Relaxed point defects in In2MgCdI6 (P21/m)

Each is one defect in a periodic cell, named by the atoms that it adds and removes. Nearby atoms may have rearranged, and its site needn't be the most stable one. Unless it was free, the lattice is the bulk crystal's, which may come from another functional.

One interstitial H atom (Cd6HI36In12Mg6, charge +1), loosely relaxed in r2SCAN+rVV10:
61
Lattice="10.2228 0 -0.0164 0 12.9457 0 -0.0833 0 16.1573" pbc="T T T"
I 6.863 1.076 0.108
I 6.867 5.415 0.09
I 6.869 9.679 0.087
Mg 1.699 1.074 0.797
Mg 1.673 5.394 0.837
Mg 1.676 9.705 0.836
I 10.039 3.226 1.635
I 10.04 11.874 1.638
I 10.034 7.553 1.658
In 5.31 3.262 2.713
In 5.319 11.843 2.716
In 5.248 7.548 2.788
I 2.898 1.082 3.356
I 2.796 5.386 3.436
I 2.808 9.718 3.427
I 7.897 1.087 4.421
I 8.013 5.416 4.496
I 8.006 9.7 4.494
In 0.134 3.234 5.15
In 0.336 7.561 5.176
In 0.113 11.888 5.17
I 4.798 3.234 6.246
I 4.798 11.88 6.245
I 4.813 7.557 6.312
Cd 6.746 1.087 7.09
Cd 6.76 5.404 7.107
Cd 6.758 9.71 7.11
I 1.613 5.341 7.892
I 1.61 9.769 7.891
I 1.566 1.081 8.057
I 8.463 3.229 8.177
I 8.535 7.559 8.206
I 8.458 11.885 8.171
Cd 3.524 3.341 8.897
Cd 3.52 11.768 8.889
Cd 3.292 7.555 8.963
I 5.261 1.081 9.807
I 5.326 5.447 9.838
I 5.324 9.662 9.837
In 0.606 1.073 10.755
In 9.643 5.438 10.8
In 9.636 9.661 10.812
H 9.14 1.068 10.927
I 1.982 7.551 11.531
I 2.114 3.24 11.586
I 2.123 11.854 11.579
I 7.266 3.235 12.712
I 7.378 7.551 12.668
I 7.268 11.855 12.712
In 4.929 1.073 13.472
In 4.929 5.431 13.459
In 4.929 9.667 13.462
I 0.13 1.075 14.422
I 0.149 5.38 14.441
I 0.148 9.709 14.443
Mg 8.493 3.245 15.26
Mg 8.544 7.547 15.272
Mg 8.494 11.851 15.264
I 3.316 3.257 15.985
I 3.308 7.55 16.026
I 3.321 11.843 15.981

One interstitial H atom (Cd6HI36In12Mg6, charge -1), loosely relaxed in r2SCAN+rVV10:
61
Lattice="10.2228 0 -0.0164 0 12.9457 0 -0.0833 0 16.1573" pbc="T T T"
I 6.873 5.391 0.098
I 6.875 9.709 0.096
Mg 1.709 1.078 0.844
Mg 1.654 5.385 0.874
Mg 1.651 9.72 0.867
I 10.033 3.223 1.654
I 9.989 7.551 1.673
I 10.038 11.885 1.657
In 5.311 3.344 2.725
In 5.316 11.747 2.726
In 5.172 7.551 2.838
I 2.977 1.077 3.369
I 2.72 5.406 3.504
I 2.711 9.689 3.49
I 7.436 1.075 3.745
I 8.047 5.356 4.588
I 8.091 9.759 4.595
In 0.437 7.541 5.231
In 9.793 2.738 5.458
In 9.804 12.374 5.539
I 4.935 3.245 6.334
I 4.904 7.555 6.326
I 4.936 11.851 6.332
H 8.501 1.062 6.585
Cd 6.78 1.077 7.058
Cd 6.838 5.406 7.22
Cd 6.844 9.698 7.214
I 1.717 5.414 7.909
I 1.713 9.692 7.89
I 1.694 1.083 7.982
I 8.566 7.552 8.253
I 8.612 3.469 8.595
I 8.607 11.636 8.62
Cd 3.417 3.248 9.025
Cd 3.41 7.553 9.038
Cd 3.41 11.859 9.023
I 5.418 1.077 9.769
I 5.339 5.399 9.867
I 5.333 9.702 9.865
In 9.822 1.082 10.856
In 9.957 5.514 10.883
In 9.99 9.571 10.868
I 2.136 3.252 11.613
I 2.136 11.849 11.616
I 2.406 7.551 11.761
I 7.393 3.269 12.656
I 7.246 7.555 12.723
I 7.397 11.834 12.667
In 4.933 1.077 13.289
In 4.796 9.747 13.344
In 4.806 5.368 13.352
I 0.155 1.078 14.451
I 0.147 5.42 14.468
I 0.149 9.674 14.466
Mg 8.51 3.237 15.267
Mg 8.465 7.55 15.276
Mg 8.514 11.863 15.274
I 3.282 3.257 15.964
I 3.285 11.849 15.964
I 6.712 1.079 16.094
I 3.306 7.551 16.058

One interstitial H atom (Cd6HI36In12Mg6, charge -3), loosely relaxed in r2SCAN+rVV10:
61
Lattice="10.2228 0 -0.0164 0 12.9457 0 -0.0833 0 16.1573" pbc="T T T"
I 6.811 1.087 0.032
I 6.879 5.346 0.05
Mg 1.644 1.031 0.792
Mg 1.603 5.387 0.833
Mg 1.675 9.661 0.81
I 9.975 3.213 1.555
I 9.965 7.551 1.58
I 10.012 11.831 1.648
In 5.28 11.944 2.683
In 5.138 3.427 2.775
In 5.276 7.33 2.877
I 2.902 9.611 3.315
I 2.768 1.141 3.369
I 2.473 5.371 3.525
I 7.316 9.67 3.678
I 7.618 1.282 3.934
I 8.247 5.535 4.569
In 0.133 3.038 5.127
In 9.722 8.655 5.5
I 4.83 3.322 6.225
I 4.59 11.77 6.191
I 4.995 7.496 6.328
In 9.376 11.83 6.261
Cd 6.457 1.015 6.624
H 7.892 0.026 6.994
Cd 6.952 5.433 7.13
Cd 7.227 9.906 7.063
I 1.778 5.311 7.946
I 1.731 1.12 8.012
I 8.549 3.168 8.084
I 1.741 9.606 8.076
I 8.69 7.321 8.614
Cd 3.574 7.502 8.987
Cd 3.505 11.827 9.002
Cd 3.535 3.18 9.06
I 8.971 11.875 9.419
I 5.48 1.01 9.705
I 5.479 5.31 9.809
I 5.47 9.684 9.797
In 9.983 5.09 10.598
In 10.031 1.443 10.818
In 10.054 9.414 10.97
I 2.422 7.343 11.667
I 2.305 11.856 11.65
I 2.585 3.225 11.802
I 7.28 3.17 12.639
I 7.368 7.476 12.625
I 7.245 11.812 12.78
In 4.78 9.632 13.174
In 4.761 0.991 13.252
In 4.819 5.381 13.312
I 0.112 1.031 14.413
I 0.136 5.342 14.381
I 0.147 9.687 14.445
Mg 8.458 3.198 15.187
Mg 8.477 7.515 15.211
Mg 8.418 11.814 15.328
I 3.247 11.841 15.896
I 3.262 3.229 15.975
I 3.264 7.465 15.964
I 6.673 9.615 16.09

One interstitial H atom (Cd6HI36In12Mg6, charge -2, atomic moments summing to 0.5 μB), loosely relaxed in r2SCAN+rVV10:
61
Lattice="10.2228 0 -0.0164 0 12.9457 0 -0.0833 0 16.1573" pbc="T T T"
I 6.884 5.384 0.046
I 6.791 1.163 0.077
I 6.793 9.658 0.085
Mg 1.668 1.062 0.8
Mg 1.622 5.4 0.832
Mg 1.691 9.72 0.766
I 9.995 3.228 1.576
I 10.003 7.569 1.573
I 10.043 11.852 1.658
In 5.399 11.856 2.701
In 5.232 3.377 2.751
In 5.257 7.371 2.828
I 2.897 1.12 3.335
I 2.913 9.656 3.307
I 2.515 5.384 3.527
I 7.648 1.213 3.971
I 7.571 9.509 3.969
I 8.149 5.381 4.485
In 0.082 2.939 5.143
In 0.073 7.864 5.067
I 4.672 11.854 6.207
I 4.83 3.29 6.254
I 4.906 7.501 6.281
In 9.307 11.723 6.418
Cd 6.595 1.075 6.753
Cd 6.898 9.848 6.934
Cd 6.891 5.413 7.106
H 8.115 0.229 7.183
I 1.751 5.395 7.94
I 1.655 1.03 7.966
I 1.751 9.603 7.986
I 8.617 7.561 8.137
I 8.611 3.331 8.223
Cd 3.437 3.178 9.016
Cd 3.562 7.513 9.022
Cd 3.44 11.824 9.029
I 8.782 11.584 9.5
I 5.404 1.046 9.744
I 5.466 5.326 9.786
I 5.413 9.704 9.789
In 9.943 5.428 10.658
In 9.955 1.213 10.867
In 10.099 9.167 10.887
I 2.292 3.318 11.658
I 2.242 11.826 11.661
I 2.593 7.379 11.767
I 7.403 3.219 12.582
I 7.248 7.548 12.651
I 7.126 11.897 12.885
In 4.755 1.15 13.216
In 4.833 5.301 13.285
In 4.686 9.699 13.262
I 0.11 1.045 14.439
I 0.124 5.413 14.396
I 0.087 9.728 14.418
Mg 8.478 3.237 15.187
Mg 8.44 7.56 15.199
Mg 8.406 11.876 15.377
I 3.28 11.881 15.907
I 3.248 3.279 15.979
I 3.274 7.502 15.965

One interstitial H atom (Cd6HI36In12Mg6, atomic moments summing to 0.6 μB), relaxed in r2SCAN+rVV10:
61
Lattice="10.2228 0 -0.0164 0 12.9457 0 -0.0833 0 16.1573" pbc="T T T"
I 6.839 1.066 0.128
I 6.841 5.427 0.113
I 6.845 9.688 0.085
Mg 1.664 1.069 0.784
Mg 1.657 5.391 0.823
Mg 1.661 9.707 0.831
I 10.017 3.221 1.636
I 10.009 7.55 1.643
I 10.013 11.868 1.632
In 5.275 3.239 2.732
In 5.283 7.542 2.742
In 5.303 11.852 2.726
I 2.836 1.068 3.376
I 2.806 5.394 3.416
I 2.816 9.708 3.421
I 7.983 1.073 4.447
I 8.017 5.411 4.478
I 8.006 9.703 4.486
In 0.206 3.235 5.217
In 0.212 11.866 5.204
In 0.253 7.556 5.253
I 4.81 3.239 6.262
I 4.832 7.546 6.283
I 4.818 11.863 6.273
Cd 6.757 1.095 7.079
Cd 6.778 5.412 7.101
Cd 6.774 9.694 7.103
I 1.631 5.374 7.873
I 1.651 9.762 7.947
I 1.629 1.036 7.962
I 8.515 3.263 8.1
I 8.549 7.561 8.198
I 8.504 11.888 8.17
Cd 3.422 3.259 8.96
Cd 3.357 7.538 8.975
Cd 3.502 11.841 8.996
I 5.359 1.101 9.792
I 5.336 5.394 9.808
I 5.375 9.648 9.799
In 0.09 0.697 10.742
In 9.797 5.236 10.855
In 9.94 9.79 10.882
H 9.025 1.915 10.999
I 2.107 3.099 11.551
I 2.054 7.496 11.555
I 2.473 11.752 11.748
I 7.412 7.54 12.628
I 7.258 11.872 12.685
I 7.184 3.285 12.754
In 4.852 9.639 13.302
In 4.811 1.08 13.387
In 4.86 5.488 13.358
I 0.093 1.063 14.402
I 0.131 5.365 14.431
I 0.132 9.718 14.432
Mg 8.493 7.548 15.248
Mg 8.455 3.235 15.276
Mg 8.447 11.857 15.252
I 3.297 3.241 15.988
I 3.285 7.554 16.017
I 3.306 11.85 15.988
